Relaxed point defects in Bi4SnS7 (P-3m1)

Each is one defect in a periodic cell, named by the atoms that it adds and removes. Nearby atoms may have rearranged, and its site needn't be the most stable one. Unless it was free, the lattice is the bulk crystal's, which may come from another functional.

One interstitial Bi atom (Bi29S49Sn7, charge +3), relaxed in r2SCAN+rVV10:
85
Lattice="8.0553 6.9761 0 10.0691 -3.488 0 2.0138 3.488 -22.0852" pbc="T T T"
S 3.977 4.6 -20.566
S 8.131 4.618 -20.571
S 16.115 4.709 -20.559
S 12.07 4.65 -20.451
S 10.105 8.148 -20.463
S 14.109 8.125 -20.469
S 10.072 1.161 -20.391
Bi 6.056 5.803 -19.131
Bi 10.167 5.731 -18.657
Bi 14.126 5.915 -18.66
Bi 12.054 2.248 -18.641
Bi 3.936 2.286 -18.644
Bi 8.135 2.322 -18.628
Bi 18.084 5.862 -18.634
S 14.204 3.438 -17.349
S 6.037 3.572 -17.311
S 7.972 6.891 -17.337
S 12.057 -0.044 -17.179
S 10.113 3.453 -17.178
S 12.095 6.951 -17.2
S 16.117 6.999 -17.175
Bi 6.036 5.807 -15.73
S 6.032 1.143 -14.204
S 10.056 1.179 -14.188
S 12.044 4.673 -14.203
S 10.079 8.167 -14.206
S 16.104 4.587 -14.068
S 14.143 1.22 -14.047
S 7.973 4.679 -14.045
Bi 14.023 5.819 -12.751
Bi 8.025 2.225 -12.725
Bi 4.043 2.276 -12.75
Bi 11.988 2.384 -12.725
Bi 18.198 5.845 -12.736
Bi 10.093 5.866 -12.746
Bi 6.026 5.813 -12.298
S 8.035 -0.007 -10.911
S 12.066 -0.013 -10.919
S 10.064 3.493 -10.918
S 12.069 6.972 -10.943
S 6.025 3.438 -10.842
S 14.046 3.511 -10.836
S 8.085 7.001 -10.842
Bi 10.057 1.157 -9.074
Bi 6.046 1.142 -8.993
Bi 14.069 1.145 -8.983
Bi 2.009 1.181 -8.996
Bi 8.061 4.641 -8.987
Bi 12.05 4.642 -9
Bi 16.094 4.663 -8.989
S 10.072 -1.158 -7.609
S 4.032 2.31 -7.578
S 8.052 2.293 -7.608
S 12.048 2.317 -7.607
S 6.029 5.791 -7.608
S 10.05 5.814 -7.584
S 14.076 5.786 -7.583
S 4.042 0.006 -5.076
S 8.07 0.019 -5.078
S 12.082 0.011 -5.082
S 6.059 3.507 -5.077
S 10.08 3.505 -5.073
S 14.095 3.511 -5.079
S 8.057 6.985 -5.08
Bi 2.013 1.172 -3.685
Bi 6.058 1.168 -3.68
Bi 10.084 1.167 -3.682
Bi 14.112 1.175 -3.678
Bi 8.061 4.656 -3.68
Bi 12.097 4.662 -3.68
Bi 16.12 4.657 -3.68
S 10.102 -1.171 -1.809
S 6.055 -1.141 -1.798
S 4.032 2.339 -1.767
S 8.062 2.299 -1.765
S 12.123 2.331 -1.769
S 16.096 2.314 -1.813
S 10.051 5.823 -1.752
Sn 4.037 -0.036 -0.191
Sn 8.091 0.01 -0.154
Sn 12.068 0.011 -0.204
Sn 6.08 3.496 -0.204
Sn 14.076 3.496 -0.17
Sn 8.071 6.943 -0.16
Sn 10.078 3.489 -0.06

One interstitial Sn atom (Bi28S49Sn8, charge +4), loosely relaxed in r2SCAN+rVV10:
85
Lattice="8.0553 6.9761 0 10.0691 -3.488 0 2.0138 3.488 -22.0852" pbc="T T T"
S 3.926 4.609 -20.497
S 8.152 4.616 -20.503
S 16.108 4.733 -20.485
S 12.052 4.659 -20.377
S 14.097 8.101 -20.387
S 10.095 8.152 -20.385
S 10.057 1.161 -20.269
Bi 6.042 5.8 -19.088
Bi 12.055 2.217 -18.559
Bi 3.913 2.288 -18.599
Bi 8.136 2.354 -18.554
Bi 10.168 5.717 -18.603
Bi 14.137 5.924 -18.604
Bi 18.06 5.855 -18.575
S 14.285 3.373 -17.213
S 6.007 3.679 -17.178
S 7.87 6.831 -17.206
S 12.04 -0.054 -17.099
S 10.109 3.45 -17.094
S 12.092 6.967 -17.144
S 16.117 7.016 -17.105
Sn 6.034 5.807 -15.721
S 6.042 1.118 -14.285
S 12.042 4.68 -14.293
S 10.112 8.175 -14.291
S 10.06 1.169 -14.25
S 14.273 1.296 -14.173
S 16.13 4.455 -14.193
S 7.87 4.75 -14.168
Bi 8.018 2.211 -12.791
Bi 4.093 2.273 -12.828
Bi 11.987 2.408 -12.792
Bi 14.022 5.773 -12.834
Bi 18.237 5.838 -12.797
Bi 10.086 5.899 -12.836
Bi 6.042 5.815 -12.339
S 12.085 6.976 -11.091
S 8.048 0.017 -11.011
S 12.062 -0.022 -11.017
S 10.101 3.48 -11.019
S 6.032 3.403 -10.922
S 14.017 3.52 -10.909
S 8.138 7.009 -10.917
Bi 2.008 1.174 -9.051
Bi 10.071 1.157 -9.143
Bi 8.072 4.637 -9.053
Bi 12.068 4.629 -9.058
Bi 14.085 1.131 -9.048
Bi 6.064 1.151 -9.042
Bi 16.105 4.655 -9.046
S 10.075 -1.162 -7.673
S 8.067 2.296 -7.668
S 12.069 2.31 -7.671
S 6.042 5.783 -7.671
S 10.047 5.804 -7.65
S 4.04 2.31 -7.636
S 14.1 5.78 -7.647
S 4.028 0.012 -5.055
S 8.066 0.02 -5.055
S 12.076 0.024 -5.053
S 6.049 3.503 -5.051
S 10.071 3.501 -5.054
S 14.099 3.515 -5.054
S 8.042 6.993 -5.06
Bi 2.006 1.178 -3.656
Bi 6.047 1.168 -3.65
Bi 10.078 1.176 -3.651
Bi 8.055 4.661 -3.653
Bi 12.086 4.667 -3.655
Bi 16.112 4.662 -3.656
Bi 14.105 1.178 -3.643
S 16.098 2.311 -1.763
S 10.103 -1.165 -1.742
S 6.028 -1.141 -1.743
S 4.021 2.336 -1.719
S 8.042 2.301 -1.714
S 12.111 2.335 -1.721
S 10.049 5.834 -1.708
Sn 4.032 -0.03 -0.161
Sn 6.072 3.501 -0.15
Sn 8.08 0.01 -0.108
Sn 12.055 0.011 -0.149
Sn 14.072 3.496 -0.131
Sn 8.058 6.95 -0.122
Sn 10.07 3.487 -0.015

One interstitial Sn atom (Bi28S49Sn8, charge +2), relaxed in r2SCAN+rVV10:
85
Lattice="8.0553 6.9761 0 10.0691 -3.488 0 2.0138 3.488 -22.0852" pbc="T T T"
S 3.989 4.601 -20.562
S 8.118 4.621 -20.569
S 16.11 4.702 -20.558
S 12.079 4.648 -20.47
S 10.105 8.145 -20.484
S 14.108 8.127 -20.493
S 10.074 1.16 -20.44
Bi 6.056 5.805 -19.079
Bi 3.969 2.289 -18.636
Bi 8.114 2.302 -18.629
Bi 12.057 2.274 -18.641
Bi 10.143 5.753 -18.649
Bi 18.109 5.846 -18.639
Bi 14.112 5.88 -18.647
S 14.182 3.443 -17.346
S 6.049 3.552 -17.32
S 7.996 6.908 -17.34
S 12.071 -0.038 -17.185
S 10.1 3.457 -17.182
S 12.09 6.947 -17.19
S 16.124 6.979 -17.18
Sn 6.042 5.807 -15.724
S 6.025 1.166 -14.203
S 10.062 1.18 -14.194
S 12.062 4.667 -14.202
S 10.058 8.156 -14.207
S 14.103 1.193 -14.063
S 16.096 4.627 -14.075
S 8.015 4.662 -14.058
Bi 4.01 2.288 -12.75
Bi 14.044 5.844 -12.751
Bi 8.041 2.257 -12.735
Bi 12.014 2.361 -12.735
Bi 10.099 5.837 -12.747
Bi 18.164 5.841 -12.744
Bi 6.024 5.813 -12.361
S 8.035 -0.009 -10.889
S 12.068 -0.008 -10.899
S 6.028 3.46 -10.853
S 10.055 3.492 -10.903
S 8.062 6.99 -10.853
S 12.07 6.977 -10.906
S 14.069 3.502 -10.847
Bi 10.057 1.158 -9.063
Bi 6.041 1.14 -9.004
Bi 2.015 1.178 -9.004
Bi 14.068 1.153 -8.988
Bi 8.059 4.64 -8.993
Bi 12.05 4.65 -9.009
Bi 16.099 4.666 -8.997
S 10.073 -1.161 -7.608
S 4.026 2.311 -7.583
S 8.049 2.298 -7.608
S 12.052 2.32 -7.605
S 6.029 5.794 -7.606
S 10.059 5.809 -7.586
S 14.073 5.791 -7.587
S 4.039 0.007 -5.07
S 8.068 0.019 -5.076
S 12.08 0.01 -5.077
S 6.058 3.507 -5.075
S 10.081 3.504 -5.068
S 14.094 3.51 -5.074
S 8.061 6.985 -5.076
Bi 2.014 1.17 -3.675
Bi 6.057 1.17 -3.672
Bi 10.082 1.165 -3.673
Bi 14.11 1.172 -3.672
Bi 8.061 4.656 -3.673
Bi 12.096 4.661 -3.672
Bi 16.12 4.659 -3.675
S 10.094 -1.169 -1.807
S 6.061 -1.144 -1.798
S 4.035 2.339 -1.774
S 8.057 2.307 -1.772
S 12.116 2.326 -1.773
S 16.1 2.317 -1.812
S 10.056 5.819 -1.759
Sn 4.033 -0.039 -0.173
Sn 12.07 0.014 -0.188
Sn 6.077 3.494 -0.193
Sn 8.091 0.002 -0.14
Sn 10.077 3.488 -0.066
Sn 14.083 3.5 -0.147
Sn 8.062 6.946 -0.146

One interstitial Sn atom (Bi28S49Sn8, charge +3, atomic moments summing to 0.7 μB), relaxed in r2SCAN+rVV10:
85
Lattice="8.0553 6.9761 0 10.0691 -3.488 0 2.0138 3.488 -22.0852" pbc="T T T"
S 3.966 4.609 -20.519
S 8.133 4.619 -20.523
S 16.115 4.71 -20.506
S 12.063 4.654 -20.409
S 14.106 8.105 -20.429
S 10.109 8.151 -20.422
S 10.064 1.159 -20.325
Bi 6.053 5.8 -19.074
Bi 12.065 2.243 -18.583
Bi 3.952 2.291 -18.602
Bi 8.123 2.326 -18.572
Bi 10.152 5.737 -18.609
Bi 18.088 5.844 -18.588
Bi 14.129 5.889 -18.612
S 14.233 3.411 -17.276
S 7.94 6.871 -17.267
S 6.025 3.608 -17.241
S 12.096 6.956 -17.17
S 12.061 -0.052 -17.137
S 10.109 3.452 -17.137
S 16.121 6.994 -17.139
Sn 6.039 5.806 -15.735
S 6.033 1.144 -14.26
S 12.046 4.675 -14.26
S 10.079 8.17 -14.265
S 10.059 1.177 -14.237
S 16.109 4.538 -14.16
S 14.187 1.246 -14.142
S 7.937 4.707 -14.134
Bi 8.027 2.242 -12.789
Bi 4.047 2.288 -12.817
Bi 12.003 2.382 -12.788
Bi 14.034 5.811 -12.818
Bi 18.188 5.837 -12.797
Bi 10.084 5.868 -12.815
Bi 6.026 5.817 -12.363
S 8.038 0.009 -10.959
S 12.056 -0.018 -10.971
S 10.077 3.486 -10.974
S 12.075 6.979 -11.017
S 6.024 3.437 -10.898
S 14.045 3.514 -10.889
S 8.092 6.998 -10.894
Bi 10.059 1.16 -9.115
Bi 6.047 1.149 -9.035
Bi 14.067 1.147 -9.024
Bi 2.009 1.181 -9.041
Bi 8.063 4.64 -9.027
Bi 12.053 4.645 -9.047
Bi 16.095 4.666 -9.029
S 10.075 -1.161 -7.651
S 4.03 2.315 -7.618
S 8.051 2.297 -7.646
S 12.054 2.326 -7.648
S 6.031 5.79 -7.648
S 10.05 5.812 -7.628
S 14.079 5.789 -7.626
S 4.039 0.009 -5.054
S 8.074 0.018 -5.056
S 12.077 0.019 -5.056
S 6.056 3.505 -5.054
S 10.078 3.5 -5.052
S 14.098 3.512 -5.053
S 8.052 6.984 -5.056
Bi 2.012 1.175 -3.662
Bi 6.06 1.166 -3.656
Bi 10.082 1.17 -3.655
Bi 8.057 4.655 -3.656
Bi 12.095 4.663 -3.66
Bi 16.12 4.657 -3.657
Bi 14.112 1.175 -3.65
S 10.108 -1.168 -1.763
S 6.045 -1.142 -1.76
S 16.101 2.309 -1.779
S 4.031 2.334 -1.735
S 8.049 2.297 -1.725
S 12.123 2.333 -1.732
S 10.05 5.83 -1.718
Sn 4.035 -0.043 -0.162
Sn 12.067 0.011 -0.164
Sn 6.082 3.494 -0.165
Sn 8.086 0.01 -0.107
Sn 14.077 3.491 -0.125
Sn 8.071 6.947 -0.121
Sn 10.079 3.488 -0.014

S in place of one Bi atom (Bi27S50Sn7, charge +1), relaxed in r2SCAN+rVV10:
84
Lattice="8.0553 6.9761 0 10.0691 -3.488 0 2.0138 3.488 -22.0852" pbc="T T T"
Sn 6.003 3.529 -22.081
Sn 14.072 3.507 -22.082
S 9.973 1.114 -20.448
S 4.13 4.619 -20.442
S 12.095 4.722 -20.448
S 7.981 4.656 -20.322
S 16.151 4.684 -20.329
S 10.095 8.074 -20.328
S 14.084 8.13 -20.196
Bi 8.1 2.203 -18.554
Bi 4.093 2.414 -18.555
Bi 6.093 5.729 -18.58
Bi 13.975 5.799 -18.563
Bi 18.033 5.81 -18.581
Bi 10.119 5.892 -18.596
S 12.06 2.295 -18.042
S 13.709 3.225 -17.16
S 8.081 6.968 -17.152
S 12.061 0.42 -17.126
S 10.439 3.24 -17.138
S 6.103 3.457 -17.115
S 16.068 6.902 -17.117
S 12.062 7.025 -17.118
S 8.084 4.649 -14.362
S 16.081 4.646 -14.362
S 10.066 8.191 -14.363
S 6.041 1.175 -14.334
S 10.054 1.17 -14.312
S 14.11 1.171 -14.314
S 12.081 4.677 -14.318
Bi 4.03 2.326 -12.896
Bi 8.049 2.329 -12.892
Bi 12.081 2.329 -12.893
Bi 6.052 5.813 -12.905
Bi 10.067 5.83 -12.909
Bi 14.095 5.819 -12.893
Bi 18.112 5.81 -12.905
S 12.071 -0.005 -11.053
S 10.068 3.501 -11.056
S 14.107 3.478 -11.054
S 8.055 -0.002 -11.042
S 6.041 3.49 -11.041
S 8.055 6.977 -11.046
S 12.082 6.979 -11.043
Bi 2.012 1.158 -9.19
Bi 6.043 1.16 -9.186
Bi 10.068 1.159 -9.188
Bi 14.098 1.159 -9.185
Bi 8.055 4.649 -9.187
Bi 12.082 4.648 -9.192
Bi 16.111 4.647 -9.188
S 10.067 -1.173 -7.753
S 4.025 2.309 -7.755
S 8.058 2.316 -7.752
S 12.081 2.314 -7.76
S 6.037 5.8 -7.75
S 10.074 5.797 -7.758
S 14.094 5.797 -7.758
S 4.035 0.002 -4.997
S 8.031 0.014 -5.016
S 12.099 0.032 -5.01
S 6.047 3.507 -4.988
S 10.095 3.527 -4.985
S 14.069 3.514 -4.989
S 8.079 6.985 -5.019
Bi 2.02 1.149 -3.607
Bi 6.057 1.165 -3.587
Bi 10.094 1.183 -3.599
Bi 14.086 1.168 -3.586
Bi 8.067 4.686 -3.587
Bi 16.094 4.682 -3.602
Bi 12.087 4.665 -3.549
S 6.16 -1.173 -1.715
S 8.078 2.327 -1.663
S 12.026 2.261 -1.733
S 10.023 5.893 -1.704
S 10.063 -1.154 -1.628
S 4.023 2.318 -1.646
S 16.114 2.347 -1.639
Sn 0.03 0.024 -0.02
Sn 8.062 -0.03 -0.005
Sn 10.066 3.424 -0.016
Sn 6.04 3.485 -0.031
Sn 14.155 3.51 -0.011

S in place of one Sn atom (Bi28S50Sn6, charge +2), loosely relaxed in r2SCAN+rVV10:
84
Lattice="8.0553 6.9761 0 10.0691 -3.488 0 2.0138 3.488 -22.0852" pbc="T T T"
Sn 10.14 3.448 -22.081
Sn 16.232 6.956 -22.054
Sn 6.289 3.456 -22.033
S 2.695 3.566 -22.048
Sn 12.065 6.956 -21.944
S 3.839 4.769 -20.875
S 15.914 4.535 -20.529
S 12.157 4.586 -20.468
S 8.09 4.606 -20.358
S 14.101 8.144 -20.385
S 10.021 1.133 -20.332
S 10.081 7.903 -20.308
Bi 18.132 5.808 -18.579
Bi 4.031 2.271 -18.496
Bi 8.094 2.252 -18.477
Bi 12.005 2.277 -18.453
Bi 14.141 5.737 -18.516
Bi 10.078 5.801 -18.514
Bi 6.083 5.742 -18.411
S 11.986 -0.109 -17.091
S 14.085 3.449 -17.076
S 8.02 6.882 -17.078
S 16.15 6.858 -17.104
S 12.082 7.036 -17.104
S 6.003 3.422 -17.049
S 10.116 3.364 -17.042
S 6.036 1.162 -14.341
S 10.05 1.159 -14.329
S 14.071 1.167 -14.346
S 8.044 4.647 -14.343
S 16.098 4.648 -14.339
S 12.069 4.672 -14.347
S 10.048 8.14 -14.34
Bi 4.016 2.319 -12.909
Bi 8.044 2.319 -12.896
Bi 12.066 2.324 -12.903
Bi 6.027 5.806 -12.907
Bi 10.055 5.808 -12.899
Bi 14.083 5.808 -12.9
Bi 18.109 5.805 -12.895
S 12.072 0 -11.058
S 8.04 -0.009 -11.046
S 6.021 3.478 -11.047
S 10.052 3.486 -11.046
S 14.076 3.478 -11.05
S 8.036 6.966 -11.047
S 12.069 6.969 -11.05
Bi 2 1.157 -9.199
Bi 6.033 1.154 -9.197
Bi 10.057 1.155 -9.198
Bi 14.083 1.153 -9.195
Bi 8.039 4.645 -9.192
Bi 12.068 4.643 -9.194
Bi 16.096 4.642 -9.198
S 10.047 -1.177 -7.763
S 4.019 2.305 -7.753
S 8.047 2.307 -7.755
S 12.067 2.306 -7.752
S 6.016 5.798 -7.75
S 10.047 5.812 -7.765
S 14.08 5.794 -7.759
S 4.026 0.039 -5.009
S 8.016 0.032 -4.987
S 12.082 -0.004 -5.032
S 6.104 3.547 -4.999
S 14.03 3.599 -4.95
S 10.082 3.653 -5.047
S 7.966 7.049 -5.002
Bi 6.104 1.181 -3.587
Bi 10.096 1.239 -3.633
Bi 1.966 1.259 -3.622
Bi 8.023 4.699 -3.587
Bi 12.078 4.746 -3.647
Bi 14.144 1.177 -3.534
Bi 16.117 4.672 -3.532
S 10.145 -0.894 -1.774
S 6.031 -1.109 -1.659
S 8.05 2.339 -1.685
S 16.063 2.304 -1.719
S 12.071 2.218 -1.632
S 3.895 2.427 -1.639
S 9.893 5.998 -1.343
Sn 12.073 0.083 -0.191
Sn 6.121 3.532 -0.037

S in place of one Sn atom (Bi28S50Sn6, charge +1, atomic moments summing to 0.7 μB), loosely relaxed in r2SCAN+rVV10:
84
Lattice="8.0553 6.9761 0 10.0691 -3.488 0 2.0138 3.488 -22.0852" pbc="T T T"
S 2.671 3.502 -22.081
Sn 6.285 3.475 -22.051
Sn 16.218 6.951 -22.065
Sn 12.068 6.935 -21.947
S 3.842 4.534 -20.733
S 10.028 1.133 -20.351
S 8.079 4.617 -20.376
S 16.067 4.635 -20.435
S 12.064 4.65 -20.381
S 14.098 8.142 -20.395
S 10.092 7.911 -20.289
Bi 18.119 5.802 -18.577
Bi 4.028 2.256 -18.486
Bi 8.092 2.258 -18.509
Bi 12.011 2.259 -18.475
Bi 6.074 5.764 -18.461
Bi 10.099 5.783 -18.513
Bi 14.136 5.751 -18.514
S 12.043 -0.072 -17.087
S 10.113 3.345 -17.053
S 6.021 3.445 -17.077
S 14.083 3.45 -17.093
S 7.96 6.899 -17.095
S 16.135 6.89 -17.099
S 12.09 6.975 -17.075
S 6.03 1.168 -14.337
S 10.049 1.161 -14.324
S 14.072 1.172 -14.339
S 8.042 4.651 -14.338
S 12.065 4.663 -14.338
S 16.09 4.655 -14.33
S 10.041 8.14 -14.337
Bi 4.011 2.322 -12.911
Bi 8.04 2.321 -12.898
Bi 12.063 2.322 -12.902
Bi 6.021 5.807 -12.906
Bi 10.052 5.807 -12.901
Bi 14.078 5.81 -12.901
Bi 18.102 5.808 -12.896
S 12.066 -0.002 -11.054
S 6.02 3.481 -11.05
S 14.076 3.482 -11.051
S 12.064 6.974 -11.05
S 8.034 -0.007 -11.047
S 10.046 3.485 -11.046
S 8.034 6.969 -11.045
Bi 1.997 1.16 -9.197
Bi 6.027 1.157 -9.198
Bi 10.049 1.158 -9.198
Bi 14.078 1.155 -9.198
Bi 8.036 4.643 -9.191
Bi 12.063 4.643 -9.196
Bi 16.089 4.645 -9.196
S 10.046 -1.177 -7.768
S 4.016 2.311 -7.762
S 8.039 2.308 -7.759
S 12.062 2.305 -7.761
S 6.014 5.8 -7.758
S 10.047 5.809 -7.769
S 14.071 5.798 -7.767
S 8.021 0.037 -5.005
S 12.084 0 -5.008
S 4.037 0.073 -5.009
S 6.094 3.558 -4.995
S 10.07 3.642 -5.038
S 14.016 3.589 -4.973
S 8.006 7.042 -4.997
Bi 6.078 1.189 -3.58
Bi 10.079 1.23 -3.61
Bi 1.997 1.262 -3.601
Bi 8.018 4.697 -3.587
Bi 12.095 4.717 -3.641
Bi 14.133 1.213 -3.518
Bi 16.15 4.71 -3.544
S 10.075 -0.95 -1.834
S 6.046 -1.109 -1.683
S 8.073 2.348 -1.668
S 12.072 2.316 -1.701
S 16.066 2.32 -1.717
S 3.981 2.391 -1.69
S 9.897 5.952 -1.347
Sn 12.085 0.061 -0.159
Sn 8.137 -0.049 -0.007
Sn 6.115 3.555 -0.027

Bi in place of one S atom (Bi29S48Sn7, charge -1), loosely relaxed in r2SCAN+rVV10:
84
Lattice="8.0553 6.9761 0 10.0691 -3.488 0 2.0138 3.488 -22.0852" pbc="T T T"
Sn 6.04 3.484 -22.067
Sn 10.07 3.489 -22.064
Sn 14.099 3.49 -22.07
Sn 8.051 6.972 -22.066
Sn 12.083 6.975 -22.068
Sn 16.108 6.976 -22.068
Sn 2.014 3.487 -22.05
S 10.079 1.158 -20.383
S 4.019 4.647 -20.38
S 8.053 4.647 -20.386
S 12.076 4.64 -20.383
S 16.118 4.648 -20.381
S 10.069 8.133 -20.378
S 14.087 8.137 -20.386
Bi 4.025 2.311 -18.492
Bi 8.05 2.314 -18.493
Bi 12.08 2.312 -18.486
Bi 6.037 5.805 -18.488
Bi 10.065 5.797 -18.488
Bi 14.092 5.802 -18.494
Bi 18.123 5.803 -18.486
S 12.088 -0.022 -17.077
S 6.044 3.47 -17.08
S 10.059 3.462 -17.078
S 14.098 3.475 -17.076
S 8.054 6.957 -17.075
S 12.082 6.951 -17.078
S 16.104 6.957 -17.079
S 10.111 1.142 -14.381
S 6.034 1.192 -14.377
S 14.106 1.222 -14.378
S 12.033 4.644 -14.381
S 8.05 4.67 -14.374
S 16.121 4.675 -14.371
S 10.076 8.164 -14.372
Bi 4.021 2.331 -12.926
Bi 8.045 2.336 -12.935
Bi 12.08 2.332 -12.923
Bi 6.029 5.816 -12.934
Bi 10.083 5.803 -12.932
Bi 14.102 5.821 -12.928
Bi 18.134 5.84 -12.933
S 7.969 -0.06 -11.165
S 6.152 3.465 -11.16
S 12.063 7.063 -11.161
S 12.08 0.017 -11.089
S 10.073 3.494 -11.103
S 14.095 3.502 -11.11
S 8.058 6.972 -11.06
Bi 2.011 1.173 -9.263
Bi 6.039 1.163 -9.279
Bi 8.066 4.641 -9.258
Bi 16.097 4.645 -9.263
Bi 10.061 1.158 -9.155
Bi 14.099 1.154 -9.151
Bi 12.08 4.654 -9.171
S 10.048 -1.223 -7.8
S 4.051 2.277 -7.795
S 8.002 2.306 -7.791
S 6.085 5.803 -7.796
S 10.058 5.843 -7.798
S 14.112 5.843 -7.801
Bi 12.078 2.318 -7.233
S 4.027 0.007 -4.99
S 8.069 0.022 -4.992
S 12.081 -0.01 -4.964
S 6.033 3.514 -4.992
S 10.039 3.519 -4.963
S 14.134 3.526 -4.959
S 8.055 6.994 -4.986
Bi 2.017 1.139 -3.551
Bi 6.045 1.172 -3.581
Bi 8.029 4.675 -3.553
Bi 10.055 1.164 -3.541
Bi 14.112 1.163 -3.539
Bi 12.087 4.674 -3.546
Bi 16.14 4.677 -3.546
S 6.033 -1.152 -1.683
S 10.093 -1.152 -1.663
S 4.04 2.331 -1.683
S 8.05 2.323 -1.682
S 12.089 2.329 -1.674
S 16.093 2.34 -1.67
S 10.072 5.799 -1.671

Sn in place of one S atom (Bi28S48Sn8, charge -2), loosely relaxed in r2SCAN+rVV10:
84
Lattice="8.0553 6.9761 0 10.0691 -3.488 0 2.0138 3.488 -22.0852" pbc="T T T"
Sn 10.071 10.459 -22.078
S 10.091 1.158 -20.396
S 8.057 4.64 -20.408
S 12.071 4.632 -20.396
S 16.138 4.648 -20.39
S 4.01 4.65 -20.391
S 10.073 8.135 -20.392
S 14.075 8.144 -20.402
Bi 4.025 2.306 -18.51
Bi 8.048 2.313 -18.511
Bi 12.082 2.307 -18.503
Bi 6.039 5.804 -18.508
Bi 10.066 5.793 -18.51
Bi 14.093 5.799 -18.517
Bi 18.124 5.802 -18.5
S 12.092 -0.023 -17.088
S 6.051 3.471 -17.096
S 10.052 3.462 -17.094
S 14.108 3.475 -17.09
S 12.087 6.943 -17.094
S 8.056 6.955 -17.089
S 16.099 6.955 -17.094
S 10.115 1.144 -14.359
S 6.035 1.202 -14.362
S 14.099 1.224 -14.354
S 12.033 4.638 -14.359
S 8.054 4.672 -14.353
S 16.121 4.676 -14.35
S 10.075 8.175 -14.354
Bi 4.016 2.326 -12.891
Bi 8.037 2.343 -12.903
Bi 12.079 2.334 -12.886
Bi 6.016 5.82 -12.906
Bi 10.088 5.792 -12.906
Bi 14.109 5.823 -12.894
Bi 18.141 5.853 -12.904
S 7.969 -0.055 -11.143
S 12.078 0.01 -11.069
S 6.147 3.473 -11.141
S 10.069 3.509 -11.093
S 14.104 3.512 -11.102
S 12.064 7.058 -11.136
S 8.058 6.972 -11.04
Bi 2.014 1.171 -9.256
Bi 6.035 1.166 -9.269
Bi 16.094 4.655 -9.252
Bi 8.057 4.639 -9.249
Bi 12.068 4.607 -9.058
Bi 10.099 1.189 -9.034
Bi 14.057 1.174 -9.02
S 10.056 -1.234 -7.78
S 4.044 2.26 -7.761
S 7.986 2.321 -7.763
S 6.096 5.817 -7.77
S 10.042 5.844 -7.77
S 14.122 5.852 -7.775
Sn 12.074 2.319 -7.121
S 4.028 0.004 -5.001
S 8.069 0.019 -5.002
S 12.078 0.037 -5.047
S 6.033 3.507 -5.005
S 10.073 3.49 -5.043
S 14.117 3.518 -5.033
S 8.047 6.995 -4.996
Bi 2.012 1.16 -3.592
Bi 6.042 1.17 -3.591
Bi 10.063 1.162 -3.583
Bi 14.11 1.167 -3.582
Bi 8.05 4.667 -3.592
Bi 12.087 4.658 -3.594
Bi 16.122 4.659 -3.571
S 6.017 -1.154 -1.696
S 10.123 -1.144 -1.67
S 4.045 2.343 -1.703
S 8.049 2.317 -1.699
S 12.099 2.328 -1.69
S 16.07 2.349 -1.681
S 10.075 5.781 -1.688
Sn 4.019 -0.015 -0.014
Sn 8.062 0 -0.004
Sn 12.077 -0.001 -0.017
Sn 6.033 3.482 -0.006
Sn 10.072 3.492 -0.017
Sn 14.1 3.478 -0.008

Sn in place of one S atom (Bi28S48Sn8, charge -1, atomic moments summing to 0.7 μB), loosely relaxed in r2SCAN+rVV10:
84
Lattice="8.0553 6.9761 0 10.0691 -3.488 0 2.0138 3.488 -22.0852" pbc="T T T"
S 10.078 1.155 -20.408
S 4.021 4.641 -20.407
S 8.055 4.642 -20.41
S 12.081 4.634 -20.403
S 16.112 4.636 -20.412
S 10.071 8.124 -20.406
S 14.1 8.125 -20.419
Bi 4.027 2.303 -18.514
Bi 8.052 2.308 -18.51
Bi 12.081 2.308 -18.51
Bi 6.038 5.797 -18.509
Bi 10.068 5.792 -18.508
Bi 14.093 5.795 -18.513
Bi 18.124 5.796 -18.508
S 12.089 -0.03 -17.097
S 6.042 3.464 -17.097
S 10.063 3.457 -17.093
S 14.1 3.468 -17.093
S 12.085 6.948 -17.094
S 8.055 6.952 -17.093
S 16.11 6.951 -17.097
S 6.045 1.199 -14.348
S 10.1 1.167 -14.337
S 14.088 1.233 -14.344
S 8.056 4.67 -14.344
S 12.063 4.666 -14.336
S 16.115 4.688 -14.335
S 10.064 8.186 -14.343
Bi 4.015 2.336 -12.886
Bi 12.083 2.342 -12.868
Bi 8.036 2.356 -12.895
Bi 6.01 5.83 -12.901
Bi 10.086 5.803 -12.903
Bi 14.112 5.833 -12.887
Bi 18.145 5.862 -12.892
S 8.006 -0.031 -11.085
S 12.086 0.028 -11.06
S 6.111 3.5 -11.104
S 10.061 3.516 -11.074
S 14.112 3.505 -11.084
S 12.051 7.072 -11.119
S 8.057 6.981 -11.024
Bi 2.013 1.2 -9.27
Bi 6.019 1.165 -9.272
Bi 8.08 4.66 -9.26
Bi 16.08 4.664 -9.253
Bi 12.068 4.647 -9.06
Bi 10.035 1.189 -9.008
Bi 14.13 1.183 -8.995
S 10.031 -1.214 -7.777
S 4.059 2.276 -7.754
S 7.97 2.316 -7.757
S 10.049 5.87 -7.77
S 14.113 5.862 -7.763
S 6.122 5.816 -7.748
Sn 12.073 2.313 -7.157
S 10.137 3.455 -5.071
S 14.039 3.474 -5.071
S 4.026 0.002 -5.004
S 8.069 0.012 -5.008
S 12.082 0.032 -5.041
S 6.04 3.501 -5.008
S 8.051 6.988 -5.012
Bi 2.017 1.145 -3.586
Bi 10.064 1.148 -3.572
Bi 6.046 1.162 -3.59
Bi 14.104 1.151 -3.576
Bi 16.114 4.65 -3.607
Bi 8.051 4.659 -3.61
Bi 12.084 4.659 -3.578
S 6.046 -1.167 -1.708
S 10.064 -1.177 -1.712
S 4.031 2.321 -1.711
S 8.054 2.325 -1.717
S 12.099 2.317 -1.701
S 16.123 2.322 -1.73
S 10.068 5.795 -1.698
Sn 4.025 -0.018 -0.009
Sn 8.057 -0.005 -0.004
Sn 12.075 -0.011 -0.015
Sn 6.039 3.473 -0.007
Sn 10.07 3.484 -0.014
Sn 14.103 3.473 -0.014
Sn 8.053 6.965 0.001
